Relaxed structures: amorphous Si75La11Mg8K6 oxide

A learned potential made each cell by melting and quenching, and DFT then relaxed it at 0 K.

A cell of the glass, with its volume free (K2La4Mg3O64Si27), relaxed in r2SCAN+rVV10:
100
Lattice="11.2604 0 0 0 11.2604 0 0 0 11.2604" pbc="T T T"
Si 3.294 0.594 0.04
Si 6.423 0.359 0.076
O 2.595 10.449 0.326
O 0.847 2.694 0.503
Si 10.528 5.634 0.453
Si 2.058 9.11 1.025
O 9.123 5.27 1.168
O 3.119 1.593 1.292
O 2.835 4.203 1.343
La 4.261 5.884 1.333
O 0.498 5.766 1.485
Si 10.689 10.168 1.511
O 10.865 0.483 1.594
O 6.655 0.808 1.597
Si 2.069 2.832 1.561
O 3.298 8.38 1.751
O 6.614 5.708 2.026
O 7.733 3.25 2.113
O 0.828 9.425 2.053
Si 7.939 4.82 2.22
O 5.826 9.228 2.327
O 9.405 9.786 2.387
La 8.976 1.16 2.592
Mg 6.096 2.38 2.766
Si 4.474 8.683 2.923
O 1.393 2.592 3.006
Mg 7.624 9.261 2.972
Si 0.256 6.042 3.064
O 10.164 6.95 3.107
O 4.898 3.789 3.32
O 4.619 7.163 3.453
O 0.082 4.654 3.847
O 8.364 5.176 3.839
O 1.414 6.913 3.783
Mg 6.28 6.365 3.945
O 3.794 9.737 3.99
Si 0.329 3.056 4.149
O 7.784 7.653 4.132
O 10.169 2.318 4.205
O 7.823 10.748 4.198
Si 9.026 6.655 4.25
O 6.998 1.928 4.521
O 2.976 5.082 4.643
K 11.029 9.283 4.566
Si 4.316 4.187 4.742
Si 6.989 0.433 5.145
O 2.861 0.605 5.185
Si 2.132 6.341 5.15
Si 3.965 10.673 5.284
O 5.457 0.011 5.487
O 1.19 2.733 5.496
O 5.447 5.202 5.452
O 9.881 6.744 5.602
O 3.892 2.93 5.684
O 3.001 7.528 5.794
Si 2.563 2.032 5.917
O 1.038 5.928 6.249
La 8.258 3.278 6.292
O 10.206 4.25 6.419
O 7.83 0.571 6.592
Si 10.723 5.746 6.64
O 3.7 9.864 6.669
O 1.206 9.14 6.861
O 7.551 5.617 6.96
Si 2.758 8.583 6.99
Si 5.979 5.193 7.071
O 10.023 10.233 7.115
O 2.443 1.761 7.513
O 5.988 3.657 7.465
Si 8.639 10.917 7.709
O 5.165 6.303 7.934
Si 0.157 9.838 7.898
O 10.437 6.274 8.109
K 5.102 1.423 8.269
O 7.609 9.853 8.307
O 3.126 7.927 8.407
O 0.837 11.162 8.509
O 9.131 0.721 8.808
Si 1.545 1.324 8.783
O 8.451 3.277 8.798
O 11.124 8.72 8.992
La 8.586 5.795 9.127
Si 4.535 7.341 9.057
O 0.428 2.426 9.185
O 5.448 8.697 9.187
Si 6.974 9.069 9.627
Si 8.542 1.962 9.696
O 7.779 7.743 9.935
O 2.642 1.208 9.954
O 7.124 1.48 10.332
O 4.356 6.586 10.446
O 10.738 4.526 10.547
Si 11.175 8.358 10.542
Si 11.067 2.921 10.601
O 4.85 0.432 10.923
O 9.639 2.185 10.902
O 10.348 6.997 10.869
O 6.98 10.17 10.852
O 1.429 8.158 11.12
O 10.496 9.628 11.249

A cell of the glass, with its volume free (K2La4Mg3O64Si27), relaxed in r2SCAN+rVV10:
100
Lattice="11.1826 0 0 0 11.1826 0 0 0 11.1826" pbc="T T T"
Si 2.553 0.053 0.011
O 7.146 2.607 0.754
O 4.227 7.308 0.905
O 8.49 5.192 1.084
La 0.16 8.868 1.15
O 1.298 3.717 1.248
O 9.649 10.572 1.178
O 1.033 6.555 1.444
O 2.813 0.358 1.574
O 5.826 5.345 2.032
Si 4.747 6.557 2.236
Si 7.101 2.267 2.294
Si 7.45 5.176 2.316
O 7.605 9.293 2.252
Si 8.722 10.513 2.53
O 8.07 0.906 2.636
Si 1.772 3.279 2.646
Si 1.772 6.283 2.827
O 5.646 1.919 2.909
O 3.37 6.077 2.951
O 7.862 6.61 3.049
Si 2.257 0.497 3.091
O 1.234 1.788 3.146
O 3.345 3.248 3.107
O 7.611 3.692 3.053
O 5.518 7.726 3.061
Si 7.093 8.061 3.192
O 1.629 10.221 3.485
O 1.181 4.784 3.56
O 1.412 7.656 3.677
O 9.673 9.997 3.724
Si 4.367 2.203 3.838
O 3.525 0.813 4.043
Si 1.969 8.974 4.529
O 7.382 8.643 4.659
O 3.549 8.915 4.868
Si 0.744 4.838 5.242
K 8.392 2.617 5.321
O 4.865 2.696 5.276
O 10.812 5.962 5.386
La 10.041 8.558 5.574
O 0.305 3.338 5.691
O 2.245 4.989 5.802
O 7.626 5 5.884
O 1.11 9.025 5.87
O 4.916 5.367 6.013
Si 7.075 8.383 6.23
O 5.533 8.061 6.441
Si 3.984 8.481 6.399
O 6.42 1.078 6.603
Si 3.454 5.582 6.663
O 3.087 7.166 6.745
O 8.268 7.444 6.667
Si 5.262 2.267 6.793
Si 6.331 4.98 6.776
Mg 9.308 5.691 6.76
O 7.393 9.854 6.838
O 10.216 1.427 6.889
Si 10.894 2.928 7.189
O 6.094 3.496 7.435
O 3.553 9.524 7.499
O 10.266 9.956 7.48
O 9.83 4.01 7.588
Si 6.948 11.147 7.64
O 4.093 1.824 7.733
Si 9.89 0.232 7.945
O 10.533 7.051 7.945
O 6.422 5.952 8.096
Mg 3.662 0.078 8.209
O 3.43 5.004 8.162
O 0.875 2.619 8.314
O 1.734 0.023 8.367
O 8.304 0.445 8.431
La 1.295 8.699 8.423
O 5.756 10.848 8.691
Si 1.02 1.224 9.137
O 10.639 0.668 9.358
O 1.488 6.48 9.447
Si 2.974 5.871 9.48
Si 7.22 6.057 9.48
Si 10.036 7.021 9.476
O 8.397 7.16 9.505
O 3.906 7.255 9.461
O 7.88 4.616 9.832
K 5.006 3.249 10.281
O 10.693 8.277 10.273
Si 5.551 10.579 10.321
O 3.995 0 10.385
O 10.291 5.636 10.408
O 5.506 9.004 10.548
O 1.754 1.348 10.584
O 6.153 6.459 10.619
Si 4.937 7.519 10.661
O 3.105 4.956 10.759
Si 9.125 4.541 10.908
La 8.724 1.15 10.991
O 9.821 3.133 11.019
O 1.764 9.844 11.009
O 6.655 0.129 11.127
Mg 1.116 5.164 11.153

A cell of the glass, with its volume free (K2La4Mg3O64Si27), relaxed in r2SCAN+rVV10:
100
Lattice="11.2252 0 0 0 11.2252 0 0 0 11.2252" pbc="T T T"
O 8.844 0.347 0.049
O 6.773 3.826 0.051
O 6.275 10.687 0.117
Si 7.843 10.296 0.196
O 1.593 0.84 0.289
Si 1.015 8.103 0.286
O 1.668 9.589 0.604
Si 2.658 10.857 0.579
O 10.746 8.063 0.792
Si 1.375 2.333 0.937
O 2.01 6.989 0.883
O 7.716 6.149 1.006
K 4.37 3.62 1.165
O 4.548 6.176 1.179
O 11.094 2.704 1.296
Si 7.462 4.593 1.348
O 8.698 3.602 1.599
Mg 9.606 6.729 1.566
O 8.178 9.625 1.636
Si 3.335 6.955 1.798
O 3.509 0.082 1.863
K 10.698 10.554 1.998
O 3.718 8.546 2.146
O 2.257 2.281 2.323
Si 10.187 3.707 2.268
O 10.57 5.239 2.284
O 6.389 4.431 2.566
O 6.216 8.262 2.789
Si 7.674 8.913 3
Si 3.19 1.144 3.069
O 2.926 6.299 3.249
O 8.759 7.724 3.286
Si 4.773 8.849 3.316
O 4.532 1.999 3.481
O 10.06 2.898 3.669
O 5.109 10.379 3.74
O 0.069 0.576 4.148
Si 6.453 4.85 4.126
O 7.633 10.018 4.203
O 2.591 0.313 4.283
O 7.944 5.432 4.393
O 1.015 9.31 4.502
O 5.125 5.64 4.567
Si 3.753 6.532 4.632
Si 8.735 6.839 4.737
O 4.304 8.075 4.66
Si 10.907 2.055 4.784
Si 6.284 10.695 4.821
Si 5.305 2.192 4.917
Si 1.209 10.842 4.9
O 6.512 1.06 4.978
O 6.38 3.456 4.974
O 0.99 2.873 5.196
O 10.172 6.845 5.347
Mg 0.733 7.644 5.462
O 7.519 7.583 5.564
O 2.723 6.268 5.834
O 9.88 1.745 5.996
O 4.297 2.248 6.114
O 5.794 10.238 6.262
La 2.516 3.718 6.537
O 1.181 11.165 6.478
La 8.14 2.606 6.777
Si 7.256 7.728 7.145
O 9.316 4.414 7.36
O 4.508 4.911 7.402
O 1.046 7.777 7.372
O 5.694 8.036 7.503
O 8.139 9.01 7.574
Si 5.074 9.593 7.551
O 3.505 9.412 7.736
O 7.754 6.439 7.94
La 3.34 6.98 8.282
Si 9.082 5.601 8.394
La 1.527 0.07 8.576
O 2.143 2.322 8.583
Si 0.086 7.856 8.624
O 8.734 0.067 8.654
O 6.591 3.704 8.671
O 10.254 6.654 8.749
O 10.493 9.295 8.736
Si 5.143 4.526 8.818
O 2.122 4.925 8.836
Si 8.904 9.684 8.788
O 5.661 10.424 8.83
O 8.504 2.375 9.621
Si 2.536 3.55 9.573
O 5.29 5.896 9.62
O 10.923 1.072 9.664
O 4.186 3.497 9.692
O 8.667 4.958 9.848
Si 9.374 1.021 9.855
Si 7.651 3.71 9.922
O 1.157 7.922 9.874
O 8.249 9.247 10.231
Si 5.154 10.013 10.332
O 5.026 8.455 10.534
O 3.68 10.766 10.541
O 2.008 3.388 11.116
Mg 5.876 6.831 11.199

A cell of the glass, with its volume free (K2La4Mg3O64Si27), relaxed in r2SCAN+rVV10:
100
Lattice="11.1783 0 0 0 11.1783 0 0 0 11.1783" pbc="T T T"
O 0.083 6.312 0.277
O 7.467 1.305 0.389
O 5.702 3.338 0.438
Si 8.231 11.059 0.49
Si 4.605 2.275 0.806
Si 0.328 4.859 0.927
O 9.151 7.643 1.022
O 7.074 10.17 1.208
O 2.883 8.477 1.331
O 9.534 0.225 1.422
O 3.28 3.012 1.406
O 0.437 9.693 1.533
O 10.122 4.362 1.705
O 2.689 11.032 1.873
O 1.57 4.955 1.955
Si 1.957 9.529 2.113
O 5.057 1.358 2.191
Si 10.416 10.442 2.345
Mg 7.054 1.598 2.381
O 7.847 3.407 2.491
Si 2.267 3.598 2.494
O 1.123 2.452 2.639
Si 9.127 7.773 2.635
Si 3.988 0.273 2.863
Si 9.307 3.804 3.029
O 9.371 9.378 3.001
O 7.691 7.379 3.218
O 10.412 7.052 3.314
O 4.687 10.108 3.255
O 11.144 0.19 3.458
O 9.963 2.498 3.743
O 1.753 9.226 3.691
Si 0.202 1.758 3.767
La 6.693 9.34 3.915
O 3.29 1.11 4.04
O 2.894 4 3.955
O 7.23 0.646 4.088
O 9.309 4.928 4.201
K 6.4 5.18 4.295
O 0.768 5.412 4.58
Si 10.453 6.054 4.607
Si 2.203 4.936 5.112
O 1.022 1.839 5.169
Si 1.283 9.445 5.226
Si 2.441 1.076 5.395
O 3.292 6.123 5.401
Si 7.668 0.963 5.595
O 10.892 9.556 5.585
O 4.727 8.418 5.788
O 2.052 10.75 5.847
O 9.146 0.334 5.918
O 8.129 9.074 5.86
O 7.558 2.556 6.024
O 10.121 6.697 6.014
O 1.93 8.219 6.048
Si 3.416 7.568 6.146
Si 9.432 9.917 6.255
O 3.41 1.683 6.504
O 1.943 4.099 6.466
O 6.602 0.217 6.652
O 4.864 3.973 6.895
O 6.396 6.281 7.185
O 9.278 4.018 7.4
Si 8.031 3.082 7.53
Si 4.151 2.636 7.557
La 8.869 6.226 7.796
O 3.577 7.376 7.797
Si 5.696 5.01 7.874
O 9.711 9.824 7.884
La 5.778 8.695 8.019
Si 1.762 3.96 8.07
Si 6.528 0.805 8.2
O 5.263 1.793 8.32
O 7.871 1.713 8.428
O 6.954 4.086 8.415
K 0.96 10.62 8.388
O 0.443 3.207 8.523
O 3.045 3.109 8.622
O 1.947 5.462 8.656
O 7.821 8.281 8.855
Si 3.263 6.312 9.018
O 4.679 5.473 9.074
O 6.315 10.743 9.161
Si 9.081 9.203 9.257
O 10.182 8.099 9.802
Si 0.11 2.609 10.046
O 0.908 1.248 10.248
O 8.96 5.8 10.231
O 9.716 2.592 10.277
O 2.943 7.111 10.347
O 2.378 9.818 10.323
O 8.849 10.373 10.323
O 4.819 8.901 10.487
Si 9.864 6.937 10.934
Si 3.271 8.618 10.888
Mg 2.387 0.43 11.046
O 4.259 1.023 11.017
La 7.931 3.633 11.027
O 0.754 3.776 11.015
Mg 5.601 10.627 11.013

A cell of the glass, with its volume free (K2La4Mg3O64Si27), relaxed in r2SCAN+rVV10:
100
Lattice="11.3975 0 0 0 11.3975 0 0 0 11.3975" pbc="T T T"
Si 5.163 6.719 0.27
O 10.384 7.25 0.259
O 3.574 6.644 0.389
O 2.853 0.138 0.467
O 8.598 4.744 0.501
O 5.252 10.436 0.489
Si 4.427 0.414 0.684
Si 6.42 9.386 0.84
Si 10.915 0.245 0.896
O 11.278 1.846 1.047
O 5.842 5.429 0.996
Si 2.121 10.18 1.074
O 5.729 7.974 1.207
O 9.399 11.311 1.352
O 0.606 10.645 1.515
O 1.11 6.832 1.655
Si 10.912 7.07 1.76
O 7.18 1.227 2.078
Si 9.011 4.656 2.108
O 7.228 9.978 2.141
O 4.621 0.992 2.195
O 2.964 9.455 2.18
Si 8.114 11.333 2.329
O 10.159 5.721 2.359
Si 11.029 2.477 2.541
O 9.546 3.171 2.528
O 5.623 3.387 2.513
Si 6.066 4.944 2.531
Si 5.862 1.836 2.853
O 0.736 3.537 2.944
O 7.667 4.973 2.935
La 3.192 7.112 2.878
O 10.561 8.204 2.91
O 11.033 1.09 3.408
O 5.383 5.851 3.651
O 8.625 0.049 3.869
O 2.551 5.207 3.954
K 5 10.327 4.079
Si 1.295 4.308 4.307
O 5.98 1.61 4.426
O 1.332 8.509 4.376
Si 11.102 8.582 4.393
Si 10.14 0.216 4.475
O 10.746 10.143 4.73
O 0.087 5.198 4.922
O 3.834 8.192 4.89
O 1.671 3.122 5.337
La 7.033 6.613 5.493
Si 2.475 8.672 5.539
K 4.223 3.749 5.55
O 10.567 7.595 5.565
O 10.058 1.174 5.743
O 8.997 5.53 5.748
O 6.801 8.89 5.764
La 7.723 1.842 5.959
Si 10.51 5.97 5.953
O 2.477 10.202 6.142
La 0.989 1.546 6.705
O 1.95 7.72 6.743
O 6.744 3.844 6.771
O 7.388 11.302 6.817
Si 6.537 9.94 6.941
O 4.951 10.403 6.947
O 3.073 0.938 7.448
Si 3.454 10.799 7.364
O 11.043 5.641 7.493
O 6.754 6.594 7.702
O 2.23 5.371 7.938
Si 2.63 6.927 7.947
O 4.209 7.157 7.978
Si 6.433 3.918 8.339
O 10.775 0.78 8.353
O 0.671 3.26 8.397
O 6.833 9.34 8.446
Si 0.745 4.876 8.46
Si 5.506 6.435 8.647
O 5.128 4.819 8.696
O 6.194 2.34 8.772
O 3.06 10.011 8.765
O 0.431 9.781 8.945
Si 10.646 10.85 9.233
O 1.997 7.638 9.301
O 9.241 10.09 9.281
O 7.604 4.437 9.39
Si 1.854 9.265 9.514
Si 7.658 10.043 9.622
Mg 11.099 2.192 9.731
O 7.118 0.148 9.888
O 0.608 5.424 9.994
Si 6.423 1.554 10.169
O 9.878 3.552 10.203
O 5.708 6.939 10.174
Si 8.345 3.704 10.628
O 10.962 0.202 10.674
Mg 10.223 5.613 10.682
O 5.03 1.443 10.983
O 7.451 9.236 11.012
O 7.505 2.409 11.052
O 1.877 9.246 11.127
Mg 1.705 6.735 11.157

A cell of the glass, with its volume free (K2La4Mg3O64Si27), relaxed in r2SCAN+rVV10:
100
Lattice="11.247 0 0 0 11.247 0 0 0 11.247" pbc="T T T"
K 4.333 10.128 0.099
Si 0.921 10.935 0.202
O 9.558 2.452 0.435
O 1.59 9.444 0.397
O 7.117 3.41 0.666
Si 5.94 4.403 1.073
O 9.099 5.873 1.071
Si 0.817 8.151 1.06
Si 5.774 7.356 1.277
Si 8.357 2.676 1.468
O 6.404 5.898 1.474
O 0.749 0.49 1.598
O 4.262 7.373 1.829
O 10.918 8.936 1.902
O 6.604 8.541 2.011
O 7.655 1.337 2.104
O 11.088 4.754 2.153
O 1.72 7.423 2.188
O 5.05 3.872 2.312
Si 9.527 5.158 2.457
O 8.729 3.725 2.681
O 8.777 9.827 2.698
Si 3.094 6.997 2.881
O 3.013 5.35 3.095
Si 0.867 0.655 3.178
Si 10.276 9.539 3.241
Si 7.355 9.273 3.252
Mg 1.069 4.03 3.436
Si 7.236 0.921 3.626
Si 4.37 4.532 3.62
O 2.315 0.07 3.713
O 6.583 10.635 3.655
O 0.589 2.119 3.752
O 9.24 6.06 3.778
O 10.978 10.887 3.819
O 5.972 1.838 4.1
O 3.441 7.775 4.247
O 7.675 8.165 4.391
O 10.274 8.433 4.406
O 3.781 3.257 4.49
O 8.475 1.154 4.58
O 5.228 5.449 4.582
Si 9.082 7.362 4.704
Si 4.82 2.174 5.14
O 0.871 4.865 5.06
Si 2.716 11.226 5.283
O 4.003 0.888 5.613
La 10.254 1.596 5.766
Si 3.691 8.29 5.773
O 3.04 9.758 5.826
O 1.417 0.509 6.131
O 9.156 6.959 6.241
O 5.307 8.381 6.17
O 5.463 2.925 6.463
Si 0.445 4.952 6.56
O 10.203 4.151 6.743
La 4.669 5.494 6.831
O 3.101 7.233 6.827
O 9.352 10.866 6.798
O 7.65 4.19 7.223
O 6.706 10.454 7.214
O 7.672 1.607 7.268
O 0.358 6.347 7.299
O 1.505 3.956 7.413
Si 6.743 2.878 7.486
Si 6.197 8.938 7.453
Si 8.043 0.037 7.64
Si 1.249 0.327 7.775
Si 8.988 7.392 7.797
O 7.464 7.994 7.793
Si 9.119 4.417 7.957
O 11.15 1.147 8.14
O 1.041 10.046 8.196
O 2.646 0.97 8.356
O 9.071 5.931 8.592
O 9.953 8.39 8.585
Mg 10.309 10.325 8.621
O 5.381 6.323 8.735
O 3.652 4.072 8.777
La 1.313 7.706 8.826
O 5.246 8.965 8.767
Si 1.989 4.113 8.939
O 6.106 3.079 8.954
O 8.531 0.038 9.181
O 9.484 3.437 9.168
Si 4.868 7.573 9.6
O 1.388 5.35 9.706
Si 4.786 3.441 9.791
Mg 9.779 1.513 9.922
Si 2.678 1.555 9.857
O 1.662 2.827 9.923
O 3.339 7.682 9.995
O 4.17 2.018 10.294
O 10.868 11.023 10.541
O 2.269 0.416 10.874
O 4.978 4.459 11.007
La 10.619 4.878 10.959
O 5.807 7.779 10.968
O 0.201 7.268 11.141
K 8.835 8.516 11.208
